MgZnGe4O10 (C2)

MgZnGe4O10 was derived from MgGe2O5 (C2/c; itself a constructed crystal) by replacing 50% of the Mg by Zn in an ordered pattern.

Method
We optimised the atoms and lattice with plane-wave HSE06 in VASP, keeping the symmetry. We then ran the hybrid ωB97X (VASP) on the result. For comparison we relaxed it with r2SCAN (VASP) and the machine-learned potential MACE-MPA-0.

Computing times, on virtual CPUs of a shared Intel Xeon server
Method | k-points | One run
HSE06 (VASP) | 3×3×3 | 13 min on 16 CPUs
r2SCAN (VASP) | 6×6×5 | 3.1 min on 12 CPUs
ωB97X (VASP) | 3×3×3 | 8.3 min on 16 CPUs
MACE-MPA-0 | n/a | under 1 s on 1 CPU
One run is the wall time to compute the 16-atom cell from scratch, at fixed geometry with those k-points, plus any analysis of its bands, orbitals and charges, which differs between methods. Semilocal runs correct the energies, forces and stresses of HSE06 (VASP) for a coarse k-mesh, and a single run's time leaves them out.

ωB97X is a long-range-corrected hybrid that was fitted to molecules, and leaves out a solid's screening. ωB97X typically makes a semiconductor's gap 4.2 eV too wide. The HSE06 k-mesh is coarse, which can put its gap about 0.05 eV off.

Structure
data_MgZnGe4O10
_symmetry_space_group_name_H-M 'C2'
_symmetry_Int_Tables_number 5
_cell_length_a 7.201
_cell_length_b 8.149
_cell_length_c 7.011
_cell_angle_alpha 90
_cell_angle_beta 118.89
_cell_angle_gamma 90
loop_
_atom_site_label
_atom_site_fract_x
_atom_site_fract_y
_atom_site_fract_z
O1 0 0.0639 0.5
O2 0 0.9361 0
O3 0.0069 0.2321 0.798
O4 0.0017 0.7663 0.2927
O5 0.1985 0.503 0.102
O6 0.1996 0.4981 0.6011
Zn1 0 0.3037 0.5
Mg1 0 0.6964 0
Ge1 0.4984 0.4999 0.2482
Ge2 0 0.6494 0.5
Ge3 0 0.3516 0

Mg has 5 O at 1.95 to 2.12 Å; Zn has 5 O at 1.95 to 2.15 Å.

Stability
At 0 K, MACE-MPA-0 finds a vibration that is very soft or unstable.

Properties
Property | HSE06 | r2SCAN | MACE-MPA-0 | ωB97X
Band gap (eV) | 4.18 | 2.81 | n/a | 9.29
Formation energy (eV/atom) | −1.867 | −1.963 | −1.896 | n/a
Volume per atom (Å³) | 11.26 | 11.29 | 11.69 | n/a
Harmonic-mean electron mass (m_e) | n/a | 0.300 | n/a | n/a

In HSE06 the gap is indirect; the conduction edge is mainly Ge s and O s.